Relaxed surfaces of Cs2SnTe17NiBe17Hf18 (C2)

Miller indices refer to the conventional cell with roughly a = 11.1 Å, b = 22.7 Å, c = 11.1 Å, beta = 90.0°. A slab's termination, or an adsorbate's site, needn't be the most stable one. Unless it was free, the lattice is the bulk crystal's, which may come from another functional.

A (130) slab (34 Be, 4 Cs, 36 Hf, 2 Ni, 2 Sn and 34 Te atoms), relaxed in r2SCAN+rVV10 with the first 43 atoms held:
112
Lattice="11.1109 0 0 0.0011 20.1095 0 0 0 28.8605" pbc="T T F"
Be 0.001 19.146 12.264
Be 3.705 19.156 12.275
Be 7.407 19.153 12.277
Sn 0 12.556 12.428
Be 0.005 17.074 12.489
Be 3.703 17.076 12.51
Be 7.402 17.072 12.498
Te 7.438 12.715 12.643
Te 3.673 12.702 12.651
Hf 1.871 15.116 12.886
Hf 5.554 15.102 12.881
Hf 9.236 15.116 12.874
Hf 1.855 18.113 14
Hf 5.556 18.11 14.017
Hf 9.254 18.103 13.985
Te 0 0.399 14.224
Te 3.712 0.394 14.232
Te 7.399 0.408 14.223
Be 3.704 16.146 14.387
Be 7.409 16.14 14.375
Be 11.106 16.149 14.366
Ni 0 13.978 14.473
Be 3.711 14.068 14.598
Be 7.401 14.064 14.601
Te 3.717 9.681 14.73
Te 7.386 9.679 14.747
Te 0.008 9.755 14.672
Hf 1.876 12.083 14.982
Hf 5.558 12.095 14.971
Hf 9.241 12.094 14.986
Cs 1.98 3.582 15.452
Hf 1.825 15.097 16.082
Hf 5.556 15.111 16.102
Hf 9.286 15.096 16.082
Te 0.005 17.528 16.337
Te 3.701 17.505 16.34
Te 7.396 17.484 16.335
Be 0.006 13.122 16.47
Be 3.703 13.133 16.466
Be 7.407 13.143 16.475
Be 3.71 11.049 16.685
Be 11.106 11.04 16.684
Be 7.409 11.058 16.693
Te 3.678 5.258 8.149
Te 7.419 5.259 8.147
Be 7.442 2.85 8.196
Be 3.634 2.856 8.2
Ni 0.027 2.992 8.323
Te 3.688 18.815 8.347
Te 7.417 18.818 8.348
Te 11.109 18.732 8.404
Hf 1.809 0.944 8.81
Hf 5.548 0.927 8.796
Hf 9.296 0.94 8.808
Te 11.098 5.775 8.858
Cs 2.03 12.495 9.227
Hf 5.55 3.83 9.729
Hf 9.256 3.843 9.786
Hf 1.849 3.873 9.829
Be 0 2.005 10.243
Be 3.704 2.01 10.186
Be 7.397 2.012 10.186
Be 11.107 20.048 10.432
Be 3.702 20.057 10.42
Be 7.409 20.06 10.422
Te 7.4 15.747 10.511
Te 3.715 15.753 10.509
Te 11.108 15.568 10.608
Hf 1.858 18.108 10.782
Hf 5.558 18.118 10.779
Hf 9.248 18.106 10.781
Hf 1.857 1.004 11.907
Hf 5.55 1.019 11.908
Hf 9.253 1.011 11.915
Te 3.727 3.53 12.091
Te 7.399 3.528 12.093
Te 11.094 3.47 12.203
Cs 9.381 7.051 12.495
Te 11.089 6.69 16.627
Te 3.76 6.582 16.736
Te 7.409 6.483 16.783
Hf 1.867 9.102 17.005
Hf 5.564 9.064 17.004
Hf 9.242 9.092 17.013
Cs 8.65 2.068 17.755
Hf 1.865 12.075 18.187
Hf 5.558 12.08 18.196
Hf 9.247 12.077 18.194
Te 3.701 14.466 18.437
Te 7.411 14.467 18.448
Be 3.732 10.109 18.518
Be 7.388 10.096 18.522
Be 11.109 10.138 18.516
Te 0.002 14.433 18.485
Be 3.711 8.036 18.688
Be 7.407 8.009 18.684
Be 0.001 8.099 18.675
Hf 1.798 6.285 18.921
Hf 9.356 6.243 18.999
Hf 5.533 6.171 19.07
Hf 5.558 9.034 20.134
Hf 1.868 9.106 20.08
Hf 9.245 9.083 20.095
Te 3.458 4.639 20.557
Te 7.551 4.634 20.569
Be 0.044 7.054 20.585
Be 3.64 7.111 20.615
Be 7.437 7.105 20.618
Te 3.724 11.338 20.575
Te 7.396 11.325 20.582
Te 11.106 11.326 20.608
Sn 0.091 4.459 20.701
